Relaxed point defects in Hf3TiO8 (P-1)

Each is one defect in a periodic cell, named by the atoms that it adds and removes. Nearby atoms may have rearranged, and its site needn't be the most stable one. Unless it was free, the lattice is the bulk crystal's, which may come from another functional.

Hf in place of one O atom (Hf25O63Ti8, charge +4, atomic moments summing to 1.5 μB), loosely relaxed in r2SCAN:
96
Lattice="1.7164 -10.3785 -0.0074 -9.2295 -5.2284 0.0051 0.9972 -5.0406 -10.205" pbc="T T T"
Hf -3.195 -16.991 -9.953
Hf -4.033 -11.789 -10.008
Hf 0.94 -11.787 -9.995
Hf 0.082 -6.577 -9.873
O -4.807 -13.679 -9.365
O 0.234 -13.693 -9.379
O -0.583 -8.511 -9.363
O -5.642 -8.496 -9.326
O -2.978 -10.201 -8.971
O -6.708 -17.941 -8.884
O -7.217 -15.423 -8.893
O -2.131 -15.377 -8.947
O -7.538 -12.764 -8.887
O -2.516 -12.75 -8.847
O -8.036 -10.206 -8.82
O -3.336 -7.56 -8.845
O -4.5 -16.273 -8.532
O -5.332 -11.144 -8.543
O -0.307 -11.15 -8.478
O -1.155 -5.912 -8.472
Hf -3.668 -14.412 -7.859
Hf 1.318 -14.387 -7.858
Hf -4.489 -9.254 -7.872
Hf 0.462 -9.253 -7.815
Ti -6.821 -11.369 -7.464
Ti -6.033 -16.502 -7.449
Ti -1.851 -11.404 -7.41
Ti -2.74 -6.191 -7.432
O -6.234 -9.604 -6.855
O -5.394 -14.752 -6.789
O -1.219 -9.614 -6.758
O -0.326 -14.787 -6.743
O 1.925 -12.941 -6.475
O 1.078 -7.803 -6.463
O -2.568 -15.668 -6.389
O -3.055 -13.077 -6.378
O -3.476 -10.503 -6.375
O -3.98 -7.884 -6.409
O 1.601 -10.391 -6.315
O 0.711 -5.159 -6.171
O -4.928 -17.313 -6.135
O -5.798 -12.141 -6.063
O -1.703 -7.011 -6.098
O -0.803 -12.129 -5.996
Hf -7.445 -8.741 -5.541
Hf -1.526 -14.033 -5.301
Hf -6.608 -13.943 -5.339
Hf -2.469 -8.883 -5.327
Hf -0.019 -6.676 -5.018
Hf -4.921 -6.636 -4.971
Hf -4.092 -11.888 -4.904
Hf 0.905 -11.773 -4.937
O -5.732 -8.608 -4.314
O -4.857 -13.813 -4.171
O -0.723 -8.524 -4.193
O -1.483 -3.287 -4.156
O -7.618 -12.533 -3.949
O -2.954 -10.316 -3.892
O -3.411 -7.619 -3.86
O -8.308 -7.439 -3.94
O -3.951 -5.031 -3.853
O -7.366 -15.191 -3.817
O -2.581 -12.89 -3.771
O -1.014 -5.843 -3.454
O -5.302 -11.161 -3.396
O -0.219 -11.1 -3.358
O -6.161 -6.089 -3.341
Ti -3.737 -14.462 -2.771
Ti 0.173 -9.232 -2.755
Ti -4.417 -9.56 -2.725
Hf -6.733 -8.04 -2.692
Ti -0.635 -4.096 -2.699
Hf -6.431 -16.19 -2.375
Hf -2.867 -6.299 -2.369
Hf -7.031 -11.549 -2.271
Hf -1.954 -11.527 -2.332
O -5.399 -14.677 -1.695
O -1.283 -9.568 -1.71
O -2.094 -4.407 -1.675
O -6.275 -9.64 -1.635
O 0.401 -2.807 -1.565
O -3.156 -13.169 -1.354
O -4.049 -7.957 -1.374
O 1.023 -7.957 -1.423
O -4.392 -5.33 -1.269
O -3.504 -10.57 -1.225
O 0.651 -5.345 -1.22
O 1.432 -10.452 -1.077
O -0.82 -12.234 -0.853
O -6.75 -6.996 -0.942
O -1.75 -7.018 -0.876
O -5.918 -12.222 -0.803
Hf -2.508 -8.897 -0.176
Hf -3.342 -3.729 -0.177
Hf -6.681 -14.055 -0.084
Hf -7.581 -8.975 -0.022

Hf in place of one O atom (Hf25O63Ti8, charge +6), loosely relaxed in r2SCAN:
96
Lattice="1.7164 -10.3785 -0.0074 -9.2295 -5.2284 0.0051 0.9972 -5.0406 -10.205" pbc="T T T"
Hf -3.099 -16.921 -10.073
Hf -3.742 -11.909 -10.019
Hf 0.854 -11.574 -10.015
Hf -6.546 -10.772 -9.891
Hf -0.143 -6.668 -9.903
O -4.752 -13.693 -9.403
O 0.24 -13.529 -9.361
O -5.795 -8.815 -9.443
O 0.845 -4.767 -9.439
O -0.618 -8.476 -9.278
O -2.101 -15.394 -8.998
O -7.251 -15.174 -9.037
O -2.912 -10.22 -8.973
O -3.446 -7.632 -8.916
O -6.793 -17.722 -8.812
O -2.393 -12.82 -8.812
O -7.428 -12.373 -8.81
O -4.439 -16.373 -8.559
O -5.182 -11.197 -8.495
O -0.316 -11.063 -8.472
O -1.266 -5.864 -8.493
Hf -3.634 -14.439 -7.898
Hf 1.271 -14.369 -7.904
Hf -4.464 -9.266 -7.872
Hf 0.485 -9.282 -7.759
Ti -5.942 -16.524 -7.416
Ti -1.851 -11.394 -7.379
Ti -2.767 -6.206 -7.4
Ti -6.828 -11.522 -7.127
O -5.318 -14.8 -6.759
O -0.334 -14.81 -6.769
O -6.197 -9.708 -6.78
O -1.169 -9.642 -6.665
O 0.787 -5.355 -6.51
O -2.586 -15.68 -6.408
O -3.1 -13.053 -6.398
O 1.925 -13.146 -6.378
O -3.457 -10.474 -6.379
O 1.652 -10.492 -6.377
O -3.972 -7.869 -6.435
O 1.198 -7.886 -6.384
O -5.007 -17.369 -6.051
O -0.775 -12.173 -6.079
O -1.654 -6.996 -6.108
O -5.755 -12.266 -5.914
Hf -1.542 -14.025 -5.389
Hf -7.466 -8.894 -5.372
Hf -2.469 -8.84 -5.332
Hf -6.53 -14.124 -5.245
Hf 0.931 -11.88 -4.958
Hf 0.062 -6.665 -5.006
Hf -4.977 -6.646 -4.954
Hf -4.056 -11.829 -4.866
O -5.791 -8.469 -4.186
O -0.768 -8.448 -4.178
O -1.617 -3.301 -4.184
O -4.86 -13.704 -4.012
O -8.161 -10.297 -3.984
O -3.069 -10.196 -3.851
O -3.487 -7.614 -3.86
O -3.879 -4.983 -3.892
O -7.241 -15.495 -3.838
O -7.656 -12.889 -3.831
O -2.537 -12.826 -3.811
O -8.541 -7.774 -3.79
O -1.205 -5.886 -3.558
O -5.371 -11.008 -3.522
O -0.282 -10.974 -3.545
O -6.104 -5.783 -3.444
Ti 0.318 -9.189 -2.953
Ti -3.545 -14.399 -2.914
Ti -4.731 -9.273 -2.862
Ti -0.611 -4.23 -2.926
Hf -7.788 -6.336 -2.617
Hf -7.1 -11.34 -2.466
Hf -1.932 -11.387 -2.425
Hf -2.873 -6.29 -2.406
O -6.274 -9.483 -1.774
O -1.014 -9.585 -1.667
O -2.018 -4.37 -1.717
O -6.287 -15.073 -1.433
O -3.233 -13.229 -1.389
O -3.95 -8.004 -1.39
O 0.922 -7.699 -1.416
O 0.596 -5.078 -1.356
O -3.428 -10.539 -1.273
O -4.36 -5.335 -1.29
O 0.339 -2.136 -1.092
O -5.835 -12.043 -0.979
O -0.935 -12.257 -0.916
O -6.526 -6.912 -0.921
O -1.798 -6.949 -0.865
Hf -7.481 -8.859 -0.259
Hf -6.846 -13.527 -0.188
Hf -2.373 -8.938 -0.248
Hf -3.359 -3.781 -0.245

Hf in place of one O atom (Hf25O63Ti8, charge +3, atomic moments summing to 0.9 μB), loosely relaxed in r2SCAN:
96
Lattice="1.7164 -10.3785 -0.0074 -9.2295 -5.2284 0.0051 0.9972 -5.0406 -10.205" pbc="T T T"
Hf -3.201 -16.989 -9.961
Hf -4.047 -11.793 -10.013
Hf 0.943 -11.776 -9.98
Hf 0.091 -6.573 -9.89
O 0.235 -13.689 -9.376
O -0.583 -8.501 -9.352
O -4.816 -13.671 -9.342
O -5.653 -8.486 -9.326
O -2.139 -15.372 -8.95
O -2.982 -10.197 -8.978
O -6.706 -17.939 -8.881
O -7.212 -15.413 -8.867
O -7.542 -12.758 -8.881
O -8.03 -10.198 -8.856
O -2.52 -12.745 -8.841
O -3.34 -7.557 -8.847
O -5.34 -11.129 -8.554
O -4.498 -16.276 -8.527
O -0.311 -11.138 -8.476
O -1.153 -5.914 -8.487
Hf -3.668 -14.417 -7.854
Hf 1.327 -14.395 -7.871
Hf -4.493 -9.25 -7.878
Hf 0.464 -9.242 -7.807
Ti -6.832 -11.363 -7.454
Ti -6.023 -16.517 -7.431
Ti -1.859 -11.402 -7.412
Ti -2.731 -6.203 -7.424
O -5.382 -14.769 -6.768
O -0.328 -14.791 -6.754
O -6.23 -9.611 -6.833
O -1.213 -9.612 -6.748
O 1.91 -12.969 -6.464
O -2.568 -15.68 -6.383
O -3.065 -13.086 -6.373
O -3.472 -10.502 -6.379
O -3.968 -7.884 -6.408
O 1.083 -7.808 -6.449
O 1.605 -10.398 -6.309
O 0.723 -5.195 -6.256
O -4.943 -17.339 -6.123
O -5.794 -12.146 -6.068
O -1.683 -6.995 -6.088
O -0.815 -12.138 -6.009
Hf -7.484 -8.79 -5.51
Hf -1.531 -14.043 -5.306
Hf -6.608 -13.947 -5.332
Hf -2.455 -8.868 -5.322
Hf -4.938 -6.648 -4.954
Hf 0.009 -6.632 -4.98
Hf -4.091 -11.881 -4.9
Hf 0.895 -11.769 -4.938
O -5.727 -8.601 -4.313
O -4.856 -13.806 -4.164
O -0.71 -8.508 -4.187
O -1.486 -3.301 -4.183
O -7.604 -12.551 -3.945
O -2.945 -10.31 -3.898
O -8.342 -7.369 -3.948
O -3.967 -5.03 -3.851
O -7.376 -15.172 -3.804
O -2.577 -12.887 -3.776
O -3.412 -7.62 -3.849
O -1.065 -5.867 -3.454
O -5.292 -11.143 -3.398
O -0.229 -11.097 -3.371
O -6.181 -6.104 -3.347
Ti -3.737 -14.467 -2.767
Ti 0.186 -9.222 -2.753
Ti -0.577 -4.097 -2.752
Ti -4.407 -9.534 -2.723
Hf -6.794 -8.118 -2.718
Hf -6.414 -16.205 -2.388
Hf -2.854 -6.287 -2.355
Hf -7.052 -11.502 -2.298
Hf -1.952 -11.523 -2.337
O -5.388 -14.683 -1.692
O -1.277 -9.571 -1.708
O -2.069 -4.428 -1.66
O -6.245 -9.639 -1.599
O 0.384 -2.802 -1.557
O -3.152 -13.171 -1.359
O -4.029 -7.959 -1.354
O 1.014 -7.94 -1.428
O -4.406 -5.33 -1.272
O -3.496 -10.572 -1.227
O 0.656 -5.343 -1.173
O 1.428 -10.443 -1.102
O -6.755 -7.027 -0.961
O -0.816 -12.236 -0.863
O -1.74 -7.024 -0.867
O -5.921 -12.208 -0.821
Hf -2.502 -8.898 -0.175
Hf -3.32 -3.738 -0.2
Hf -6.683 -14.04 -0.112
Hf -7.584 -8.974 -0.015

Hf in place of one O atom (Hf25O63Ti8, charge +5, atomic moments summing to 0.9 μB), loosely relaxed in r2SCAN:
96
Lattice="1.7164 -10.3785 -0.0074 -9.2295 -5.2284 0.0051 0.9972 -5.0406 -10.205" pbc="T T T"
Hf -3.105 -16.926 -10.065
Hf -3.748 -11.9 -10.014
Hf 0.864 -11.593 -10.012
Hf -0.145 -6.686 -9.928
Hf -6.546 -10.806 -9.806
O -4.741 -13.72 -9.416
O 0.238 -13.543 -9.37
O -5.801 -8.828 -9.42
O 0.819 -4.791 -9.435
O -0.635 -8.491 -9.296
O -2.102 -15.398 -9
O -7.232 -15.212 -9.032
O -2.883 -10.214 -8.976
O -7.466 -12.475 -8.866
O -3.454 -7.634 -8.914
O -6.788 -17.75 -8.816
O -2.387 -12.82 -8.821
O -4.437 -16.389 -8.55
O -5.098 -11.233 -8.506
O -0.3 -11.067 -8.469
O -1.261 -5.887 -8.488
Hf -3.635 -14.441 -7.898
Hf 1.274 -14.368 -7.898
Hf -4.47 -9.278 -7.858
Hf 0.502 -9.259 -7.781
Ti -5.953 -16.532 -7.41
Ti -1.839 -11.384 -7.386
Ti -2.766 -6.209 -7.402
Ti -6.906 -11.481 -7.157
O -5.318 -14.808 -6.771
O -0.351 -14.791 -6.792
O -6.191 -9.644 -6.764
O -1.162 -9.621 -6.685
O 0.724 -5.288 -6.481
O -2.586 -15.679 -6.404
O -3.079 -13.056 -6.409
O 1.933 -13.1 -6.397
O -3.438 -10.47 -6.38
O 1.651 -10.469 -6.381
O -3.961 -7.864 -6.434
O 1.154 -7.882 -6.378
O -0.77 -12.153 -6.07
O -1.662 -6.972 -6.089
O -5.008 -17.343 -6.027
O -5.719 -12.288 -5.941
Hf -1.534 -14.015 -5.39
Hf -7.461 -8.876 -5.374
Hf -6.524 -14.083 -5.268
Hf -2.458 -8.835 -5.333
Hf 0.946 -11.855 -4.958
Hf 0.07 -6.645 -5.001
Hf -4.084 -11.838 -4.893
Hf -4.971 -6.642 -4.947
O -5.781 -8.464 -4.178
O -0.76 -8.443 -4.179
O -1.599 -3.294 -4.193
O -4.862 -13.715 -4.006
O -8.147 -10.28 -3.967
O -3.073 -10.184 -3.854
O -3.472 -7.604 -3.864
O -3.871 -4.979 -3.895
O -7.234 -15.476 -3.831
O -7.655 -12.875 -3.828
O -2.541 -12.827 -3.816
O -8.532 -7.751 -3.801
O -5.366 -11.015 -3.51
O -0.277 -10.973 -3.539
O -1.189 -5.872 -3.543
O -6.093 -5.791 -3.421
Ti 0.326 -9.185 -2.955
Ti -3.543 -14.399 -2.916
Ti -4.729 -9.275 -2.858
Ti -0.597 -4.204 -2.917
Hf -7.787 -6.333 -2.589
Hf -7.095 -11.342 -2.46
Hf -1.945 -11.379 -2.44
Hf -2.863 -6.285 -2.407
O -6.276 -9.488 -1.774
O -1.026 -9.577 -1.68
O -2.024 -4.359 -1.725
O -6.31 -15.11 -1.39
O -3.249 -13.233 -1.388
O -3.947 -8.008 -1.402
O 0.927 -7.716 -1.416
O -3.436 -10.542 -1.273
O -4.357 -5.339 -1.292
O 0.594 -5.092 -1.345
O 0.297 -2.198 -1.15
O -5.838 -12.06 -0.972
O -0.958 -12.249 -0.921
O -6.549 -6.928 -0.893
O -1.794 -6.947 -0.863
Hf -7.49 -8.866 -0.251
Hf -2.381 -8.938 -0.252
Hf -6.838 -13.559 -0.187
Hf -3.37 -3.782 -0.246

Ti in place of one O atom (Hf24O63Ti9, charge +2), loosely relaxed in r2SCAN:
96
Lattice="1.7164 -10.3785 -0.0074 -9.2295 -5.2284 0.0051 0.9972 -5.0406 -10.205" pbc="T T T"
Hf -3.199 -16.958 -9.967
Hf 0.989 -11.725 -9.982
Hf 0.134 -6.527 -9.941
Hf -3.998 -11.742 -9.837
O -4.839 -13.594 -9.312
O 0.249 -13.628 -9.348
O -5.677 -8.429 -9.311
O -0.606 -8.433 -9.325
O -2.144 -15.315 -8.99
O -2.974 -10.112 -8.954
O -7.177 -15.345 -8.944
O -8.025 -10.139 -8.941
O -6.695 -17.891 -8.834
O -7.529 -12.708 -8.831
O -2.489 -12.693 -8.78
O -3.36 -7.503 -8.808
O -5.375 -11.051 -8.554
O -4.483 -16.255 -8.519
O -0.281 -11.063 -8.487
O -1.136 -5.866 -8.484
Hf -3.675 -14.405 -7.861
Hf 1.387 -14.36 -7.858
Hf -4.538 -9.207 -7.849
Hf 0.523 -9.184 -7.844
Ti -6.019 -16.533 -7.431
Ti -6.885 -11.362 -7.39
Ti -1.789 -11.337 -7.384
Ti -2.652 -6.137 -7.426
O -0.312 -14.744 -6.755
O -5.365 -14.781 -6.746
O -6.221 -9.607 -6.733
O -1.17 -9.56 -6.722
O -2.552 -15.671 -6.411
O 1.93 -13.039 -6.365
O -3.431 -10.5 -6.393
O 1.613 -10.44 -6.36
O 1.083 -7.838 -6.373
O 0.754 -5.268 -6.37
O -3.102 -13.111 -6.345
O -3.984 -7.915 -6.327
O -4.994 -17.339 -6.068
O -5.818 -12.174 -6.067
O -0.807 -12.127 -6.011
O -1.688 -6.936 -6.024
Hf -6.606 -14.028 -5.302
Hf -1.562 -14.039 -5.3
Hf -7.473 -8.848 -5.307
Hf -2.422 -8.844 -5.311
Hf -4.974 -6.626 -5.007
Hf -4.085 -11.881 -4.929
Hf 0.929 -11.798 -4.92
Hf 0.067 -6.609 -4.914
O -5.801 -8.521 -4.158
O -4.878 -13.783 -4.139
O -0.741 -8.462 -4.136
O -1.56 -3.298 -4.148
O -2.992 -10.271 -3.913
O -3.994 -5.011 -3.856
O -7.286 -15.372 -3.838
O -7.646 -12.788 -3.813
O -2.58 -12.838 -3.788
O -8.159 -10.191 -3.841
O -8.502 -7.614 -3.77
O -3.58 -7.605 -3.697
O -5.355 -11.181 -3.474
O -1.176 -5.823 -3.468
O -0.262 -11.058 -3.415
O -6.227 -6.007 -3.411
Ti -3.821 -14.479 -2.753
Ti -4.489 -9.59 -2.759
Ti 0.289 -9.229 -2.767
Ti -0.511 -4.063 -2.809
Hf -1.951 -11.481 -2.354
Hf -7.076 -11.434 -2.358
Ti -5.677 -7.657 -2.372
Hf -8.096 -6.151 -2.33
Hf -2.821 -6.201 -2.34
O -1.232 -9.528 -1.714
O -6.279 -9.447 -1.735
O -2.069 -4.323 -1.695
O -5.39 -14.815 -1.643
O 1.002 -7.861 -1.361
O -3.164 -13.165 -1.345
O -3.509 -10.538 -1.264
O -4.462 -5.388 -1.269
O 0.231 -2.608 -1.299
O 1.422 -10.397 -1.202
O -4.068 -7.923 -1.227
O 0.631 -5.243 -1.238
O -5.913 -12.15 -0.869
O -0.866 -12.161 -0.826
O -1.74 -6.966 -0.846
Hf -6.671 -14.035 -0.194
Hf -7.558 -8.886 -0.173
Hf -2.448 -8.869 -0.191
Hf -3.314 -3.676 -0.189

Ti in place of one O atom (Hf24O63Ti9, charge +4), loosely relaxed in r2SCAN:
96
Lattice="1.7164 -10.3785 -0.0074 -9.2295 -5.2284 0.0051 0.9972 -5.0406 -10.205" pbc="T T T"
Hf -3.976 -11.778 -10.07
Hf 1.01 -11.732 -10.08
Hf -3.142 -16.971 -10.014
Hf 0.209 -6.542 -9.865
O -4.741 -13.678 -9.424
O 0.235 -13.59 -9.426
O -5.657 -8.479 -9.315
O -0.603 -8.424 -9.344
O -7.164 -15.346 -9.091
O -2.064 -15.35 -9.023
O -2.982 -10.142 -8.989
O -6.695 -17.898 -8.864
O -7.47 -12.752 -8.862
O -2.459 -12.714 -8.91
O -8.037 -10.177 -8.852
O -3.329 -7.545 -8.861
O -4.418 -16.269 -8.577
O -0.257 -11.076 -8.574
O -5.232 -11.144 -8.536
O -1.133 -5.852 -8.524
Hf 1.292 -14.309 -7.98
Hf -3.593 -14.387 -7.929
Hf -4.507 -9.23 -7.877
Hf 0.548 -9.23 -7.915
Ti -5.911 -16.496 -7.537
Ti -6.664 -11.5 -7.528
Ti -1.778 -11.351 -7.48
Ti -2.68 -6.177 -7.448
O -5.327 -14.764 -6.848
O -0.279 -14.809 -6.774
O -6.426 -9.743 -6.759
O -1.151 -9.611 -6.795
O 1.668 -10.487 -6.463
O -2.538 -15.685 -6.442
O -3.049 -13.072 -6.431
O -3.438 -10.484 -6.402
O -3.997 -7.911 -6.403
O 1.128 -7.806 -6.433
O 1.94 -13.275 -6.327
O -4.985 -17.314 -6.097
O -5.762 -12.244 -6.094
O -0.748 -12.158 -6.12
O -1.62 -7.034 -6.131
Hf -1.54 -14.042 -5.358
Hf -2.445 -8.885 -5.361
Hf -6.551 -14.096 -5.339
Hf -7.356 -8.76 -5.266
Hf 0.976 -11.857 -5.067
Hf -4.073 -11.872 -4.965
Hf 0.026 -6.927 -4.892
Hf -4.93 -6.61 -4.948
O -8.138 -10.417 -4.355
O -4.855 -13.74 -4.202
O -0.675 -8.695 -4.191
O -5.728 -8.454 -4.15
O -1.568 -3.361 -4.231
O -7.265 -15.482 -3.902
O -3.079 -10.202 -3.874
O -3.423 -7.619 -3.881
O -3.942 -5.002 -3.894
O -7.606 -12.967 -3.79
O -2.558 -12.804 -3.823
O -8.572 -7.721 -3.702
O -1.204 -6.056 -3.557
O -5.308 -11.092 -3.524
O -6.181 -5.872 -3.488
O -0.241 -11.261 -3.42
Ti -0.265 -4.506 -2.951
Ti -3.813 -14.476 -2.824
Ti -4.683 -9.285 -2.816
Ti 0.437 -9.33 -2.741
Ti -1.361 -2.549 -2.451
Hf -6.917 -11.562 -2.402
Hf -2.138 -11.359 -2.386
Hf -2.877 -6.253 -2.421
Hf -7.818 -6.219 -2.358
O -6.246 -9.595 -1.807
O -2.01 -4.304 -1.799
O -5.361 -14.735 -1.719
O -1.175 -9.592 -1.734
O -3.123 -13.075 -1.356
O 1.04 -7.967 -1.374
O -4.016 -7.916 -1.429
O 0.726 -5.34 -1.427
O -3.596 -10.453 -1.275
O -4.365 -5.28 -1.285
O 0.177 -2.646 -1.257
O 1.518 -10.49 -1.244
O -0.772 -12.221 -0.973
O -5.882 -12.226 -0.875
O -6.717 -7.001 -0.89
O -1.721 -6.953 -0.927
Hf -7.434 -8.9 -0.276
Hf -2.47 -8.853 -0.283
Hf -6.633 -14.093 -0.194
Hf -3.321 -3.714 -0.212

Ti in place of one O atom (Hf24O63Ti9, charge +6), loosely relaxed in r2SCAN:
96
Lattice="1.7164 -10.3785 -0.0074 -9.2295 -5.2284 0.0051 0.9972 -5.0406 -10.205" pbc="T T T"
Hf -3.103 -16.888 -10.083
Hf -3.788 -11.886 -10.022
Hf 0.849 -11.586 -10.007
Hf -0.083 -6.665 -9.937
Ti -6.522 -10.715 -9.842
O -5.794 -8.863 -9.481
O -4.777 -13.664 -9.39
O 0.251 -13.558 -9.379
O -8.272 -10.026 -9.321
O -0.611 -8.445 -9.267
O -2.111 -15.371 -8.998
O -7.273 -15.174 -8.998
O -2.94 -10.206 -8.97
O -7.384 -12.336 -8.926
O -3.473 -7.612 -8.916
O -6.796 -17.73 -8.813
O -2.422 -12.798 -8.822
O -4.455 -16.366 -8.566
O -5.245 -11.156 -8.527
O -0.34 -11.077 -8.473
O -1.24 -5.872 -8.515
Hf -3.646 -14.428 -7.899
Hf 1.272 -14.371 -7.896
Hf -4.475 -9.247 -7.863
Hf 0.44 -9.303 -7.737
Ti -5.954 -16.511 -7.407
Ti -1.879 -11.409 -7.373
Ti -2.752 -6.192 -7.412
Ti -6.863 -11.501 -7.159
O -0.33 -14.806 -6.767
O -6.212 -9.694 -6.786
O -5.325 -14.795 -6.748
O -1.203 -9.654 -6.652
O 0.773 -5.332 -6.484
O -2.584 -15.666 -6.403
O 1.92 -13.124 -6.39
O -3.098 -13.038 -6.404
O -3.491 -10.471 -6.385
O -3.985 -7.856 -6.427
O 1.18 -7.858 -6.431
O 1.637 -10.469 -6.348
O -5.004 -17.359 -6.06
O -0.778 -12.173 -6.078
O -1.663 -6.982 -6.107
O -5.77 -12.245 -5.951
Hf -1.539 -14.013 -5.382
Hf -7.476 -8.88 -5.365
Hf -2.489 -8.827 -5.32
Hf -6.555 -14.099 -5.247
Hf 0.04 -6.624 -4.978
Hf 0.922 -11.856 -4.948
Hf -4.081 -11.815 -4.863
Hf -4.99 -6.624 -4.941
O -5.794 -8.455 -4.184
O -0.774 -8.432 -4.188
O -1.613 -3.288 -4.156
O -4.879 -13.694 -4.014
O -7.67 -12.851 -3.855
O -8.167 -10.25 -3.947
O -3.086 -10.186 -3.855
O -3.488 -7.585 -3.856
O -3.898 -4.967 -3.889
O -7.245 -15.459 -3.795
O -2.551 -12.813 -3.819
O -8.525 -7.721 -3.846
O -5.389 -10.998 -3.511
O -0.292 -10.969 -3.536
O -1.192 -5.844 -3.519
O -6.134 -5.784 -3.402
Ti -3.552 -14.391 -2.914
Ti 0.302 -9.175 -2.947
Ti -0.586 -4.145 -2.861
Ti -4.755 -9.258 -2.848
Hf -7.819 -6.358 -2.562
Hf -7.115 -11.346 -2.45
Hf -1.946 -11.378 -2.422
Hf -2.866 -6.26 -2.398
O -6.297 -9.457 -1.762
O -1.051 -9.567 -1.686
O -2.036 -4.36 -1.695
O -3.23 -13.2 -1.397
O -3.989 -7.972 -1.383
O 0.927 -7.751 -1.427
O -6.404 -15.181 -1.319
O -3.451 -10.513 -1.278
O -4.387 -5.312 -1.288
O 0.604 -5.151 -1.309
O 0.219 -2.414 -1.259
O -5.838 -12.072 -0.976
O -0.932 -12.229 -0.906
O -1.802 -6.953 -0.864
O -6.65 -6.847 -0.829
Hf -6.859 -13.551 -0.174
Hf -7.533 -8.858 -0.229
Hf -2.394 -8.92 -0.249
Hf -3.365 -3.756 -0.234

Ti in place of one O atom (Hf24O63Ti9, charge +3, atomic moments summing to 0.8 μB), loosely relaxed in r2SCAN:
96
Lattice="1.7164 -10.3785 -0.0074 -9.2295 -5.2284 0.0051 0.9972 -5.0406 -10.205" pbc="T T T"
Hf -3.209 -16.963 -9.965
Hf 0.972 -11.729 -9.979
Hf 0.142 -6.525 -9.941
Hf -3.962 -11.705 -9.812
O 0.241 -13.633 -9.354
O -4.845 -13.568 -9.341
O -5.68 -8.425 -9.31
O -0.59 -8.435 -9.328
O -2.16 -15.311 -9.014
O -7.185 -15.355 -8.932
O -8.021 -10.143 -8.939
O -2.957 -10.101 -8.922
O -6.703 -17.896 -8.843
O -7.519 -12.711 -8.825
O -2.488 -12.688 -8.787
O -3.362 -7.5 -8.812
O -5.37 -11.039 -8.559
O -4.496 -16.257 -8.524
O -0.283 -11.065 -8.483
O -1.135 -5.865 -8.489
Hf -3.69 -14.407 -7.879
Hf 1.386 -14.361 -7.86
Hf -4.542 -9.194 -7.841
Hf 0.516 -9.183 -7.83
Ti -6.026 -16.545 -7.421
Ti -6.884 -11.353 -7.387
Ti -1.788 -11.33 -7.382
Ti -2.648 -6.134 -7.43
O -5.371 -14.782 -6.758
O -0.313 -14.743 -6.761
O -6.22 -9.604 -6.723
O -1.167 -9.559 -6.715
O -2.555 -15.666 -6.418
O -3.106 -13.115 -6.36
O 1.94 -13.029 -6.376
O -3.43 -10.495 -6.385
O 1.61 -10.438 -6.358
O 1.086 -7.83 -6.372
O 0.754 -5.26 -6.37
O -3.984 -7.905 -6.324
O -5.814 -12.177 -6.069
O -4.993 -17.329 -6.046
O -0.814 -12.129 -6.011
O -1.683 -6.937 -6.031
Hf -6.604 -14.029 -5.306
Hf -1.563 -14.041 -5.307
Hf -7.48 -8.846 -5.305
Hf -2.417 -8.828 -5.316
Hf -4.075 -11.904 -4.957
Hf -4.965 -6.619 -5.008
Hf 0.922 -11.801 -4.929
Hf 0.067 -6.606 -4.919
O -1.563 -3.302 -4.16
O -4.872 -13.801 -4.134
O -5.799 -8.52 -4.141
O -0.739 -8.46 -4.135
O -2.991 -10.28 -3.918
O -4.015 -5.005 -3.85
O -7.283 -15.374 -3.841
O -7.644 -12.79 -3.816
O -2.576 -12.835 -3.797
O -8.154 -10.192 -3.836
O -8.518 -7.619 -3.771
O -3.564 -7.602 -3.704
O -5.36 -11.181 -3.482
O -1.177 -5.816 -3.475
O -0.256 -11.058 -3.418
O -6.202 -6.055 -3.35
Ti -4.455 -9.684 -2.796
Ti 0.287 -9.227 -2.768
Ti -0.512 -4.059 -2.825
Ti -3.816 -14.465 -2.732
Hf -1.925 -11.496 -2.355
Ti -5.692 -7.706 -2.357
Hf -8.104 -6.146 -2.351
Hf -7.11 -11.448 -2.35
Hf -2.818 -6.181 -2.347
O -1.244 -9.533 -1.721
O -6.292 -9.437 -1.731
O -2.055 -4.309 -1.702
O -5.379 -14.829 -1.634
O 0.992 -7.863 -1.365
O -3.161 -13.156 -1.348
O -3.522 -10.536 -1.294
O 0.273 -2.594 -1.28
O 1.422 -10.393 -1.203
O -4.112 -7.903 -1.241
O -4.426 -5.353 -1.229
O 0.628 -5.25 -1.226
O -5.914 -12.152 -0.886
O -0.858 -12.16 -0.822
O -1.761 -6.967 -0.848
Hf -6.675 -14.036 -0.194
Hf -2.445 -8.866 -0.195
Hf -3.302 -3.67 -0.182
Hf -7.588 -8.916 -0.125
